Relaxed surfaces of FeRhSc4Ru4 (P4/m)

Miller indices refer to the conventional cell with roughly a = 7.1 Å, c = 3.2 Å. A slab's termination, or an adsorbate's site, needn't be the most stable one. Unless it was free, the lattice is the bulk crystal's, which may come from another functional.

A (100) slab (8 Fe, 8 Rh, 32 Ru and 32 Sc atoms), relaxed in r2SCAN with the first 32 atoms held:
80
Lattice="9.458 0 0 -1.0222 9.4026 0 0 0 28.2162" pbc="T T F"
Ru 6.892 0.181 11.632
Ru 9.008 2.525 11.627
Ru 1.652 4.882 11.632
Ru 3.768 7.227 11.627
Sc 4.16 0.51 12.351
Sc 6.27 2.861 12.351
Sc 8.378 5.211 12.351
Sc 1.03 7.563 12.351
Ru 1.543 0.737 12.991
Ru 3.656 3.084 13.001
Ru 5.761 5.438 12.991
Ru 7.874 7.785 13.001
Sc 8.43 0.923 13.726
Sc 1.08 3.273 13.726
Sc 3.19 5.624 13.726
Sc 5.298 7.974 13.726
Rh 5.783 1.175 14.49
Rh 7.892 3.526 14.49
Rh 0.543 5.877 14.49
Rh 2.652 8.227 14.49
Sc 3.137 1.428 15.254
Sc 5.247 3.779 15.254
Sc 7.355 6.129 15.254
Sc 0.007 8.481 15.254
Ru 0.566 1.614 15.989
Ru 2.671 3.968 15.979
Ru 4.783 6.315 15.989
Ru 6.889 8.669 15.979
Sc 7.407 1.841 16.628
Sc 0.057 4.191 16.628
Sc 2.167 6.542 16.628
Sc 4.275 8.892 16.628
Rh 5.69 1.259 7.689
Rh 7.801 3.608 7.692
Rh 0.45 5.961 7.689
Rh 2.561 8.31 7.692
Sc 3.097 1.469 8.192
Sc 5.201 3.814 8.192
Sc 7.315 6.17 8.192
Sc -0.039 8.516 8.192
Ru 0.562 1.617 9.033
Ru 2.681 3.959 9.047
Ru 4.78 6.319 9.033
Ru 6.899 8.66 9.047
Sc 7.391 1.851 9.566
Sc 0.045 4.206 9.566
Sc 2.151 6.553 9.566
Sc 4.263 8.907 9.566
Ru 4.65 2.193 10.284
Ru 6.763 4.539 10.283
Ru -0.59 6.894 10.284
Ru 1.523 9.241 10.283
Fe 0.014 0.012 10.978
Fe 2.099 2.335 10.978
Fe 4.232 4.713 10.978
Fe 6.317 7.037 10.978
Ru 4.694 2.153 17.372
Ru 6.799 4.507 17.378
Ru -0.546 6.854 17.372
Ru 1.559 9.208 17.378
Fe 0.005 0.009 17.947
Fe 2.1 2.345 17.947
Fe 4.223 4.711 17.947
Fe 6.318 7.046 17.947
Ru 6.87 0.2 18.73
Ru 8.984 2.546 18.726
Ru 1.63 4.902 18.73
Ru 3.744 7.248 18.726
Sc 4.158 0.516 19.434
Sc 6.264 2.862 19.434
Sc 8.376 5.217 19.434
Sc 1.023 7.563 19.434
Ru 1.509 0.767 19.894
Ru 3.617 3.119 19.895
Ru 5.727 5.469 19.894
Ru 7.835 7.821 19.895
Sc 8.553 0.805 20.687
Sc 1.211 3.163 20.687
Sc 3.313 5.507 20.687
Sc 5.428 7.864 20.687

A (001) slab (8 Fe, 8 Rh, 32 Ru and 32 Sc atoms), relaxed in r2SCAN with the first 40 atoms held:
80
Lattice="9.956 0 0 0 9.956 0 0 0 25.9595" pbc="T T F"
Rh 4.978 0 10.608
Ru 8.052 0.968 10.608
Ru 0.968 1.904 10.608
Ru 4.01 3.074 10.608
Ru 6.882 4.01 10.608
Rh 0 4.978 10.608
Ru 3.074 5.946 10.608
Ru 5.946 6.882 10.608
Ru 8.988 8.052 10.608
Ru 1.904 8.988 10.608
Fe 0 0 12.193
Sc 2.926 0.972 12.188
Sc 5.95 2.052 12.188
Sc 8.984 2.926 12.188
Sc 2.052 4.006 12.188
Fe 4.978 4.978 12.193
Sc 7.904 5.95 12.188
Sc 0.972 7.03 12.188
Sc 4.006 7.904 12.188
Sc 7.03 8.984 12.188
Rh 4.978 0 13.766
Ru 8.062 0.965 13.766
Ru 0.965 1.894 13.766
Ru 4.013 3.084 13.766
Ru 6.872 4.013 13.766
Rh 0 4.978 13.766
Ru 3.084 5.943 13.766
Ru 5.943 6.872 13.766
Ru 8.991 8.062 13.766
Ru 1.894 8.991 13.766
Fe 0 0 15.339
Sc 2.926 0.972 15.344
Sc 5.95 2.052 15.344
Sc 8.984 2.926 15.344
Sc 2.052 4.006 15.344
Fe 4.978 4.978 15.339
Sc 7.904 5.95 15.344
Sc 0.972 7.03 15.344
Sc 4.006 7.904 15.344
Sc 7.03 8.984 15.344
Rh 4.978 0 7.588
Ru 8.359 0.763 7.586
Ru 0.763 1.597 7.586
Ru 4.215 3.381 7.586
Ru 6.575 4.215 7.586
Rh 0 4.978 7.588
Ru 3.381 5.741 7.586
Ru 5.741 6.575 7.586
Ru 9.193 8.359 7.586
Ru 1.597 9.193 7.586
Sc 3.002 1.02 8.992
Sc 5.998 1.976 8.992
Sc 8.936 3.002 8.992
Sc 1.976 3.958 8.992
Sc 7.98 5.998 8.992
Sc 1.02 6.954 8.992
Sc 3.958 7.98 8.992
Sc 6.954 8.936 8.992
Fe 0 0 9.322
Fe 4.978 4.978 9.322
Ru 7.979 1.011 17.004
Ru 1.011 1.977 17.004
Ru 3.967 3.001 17.004
Ru 6.955 3.967 17.004
Ru 3.001 5.989 17.004
Ru 5.989 6.955 17.004
Ru 8.945 7.979 17.004
Ru 1.977 8.945 17.004
Rh 4.978 0 17.088
Rh 0 4.978 17.088
Fe 0 0 18.085
Fe 4.978 4.978 18.085
Sc 2.827 0.898 18.497
Sc 5.876 2.151 18.497
Sc 9.058 2.827 18.497
Sc 2.151 4.08 18.497
Sc 7.805 5.876 18.497
Sc 0.898 7.129 18.497
Sc 4.08 7.805 18.497
Sc 7.129 9.058 18.497
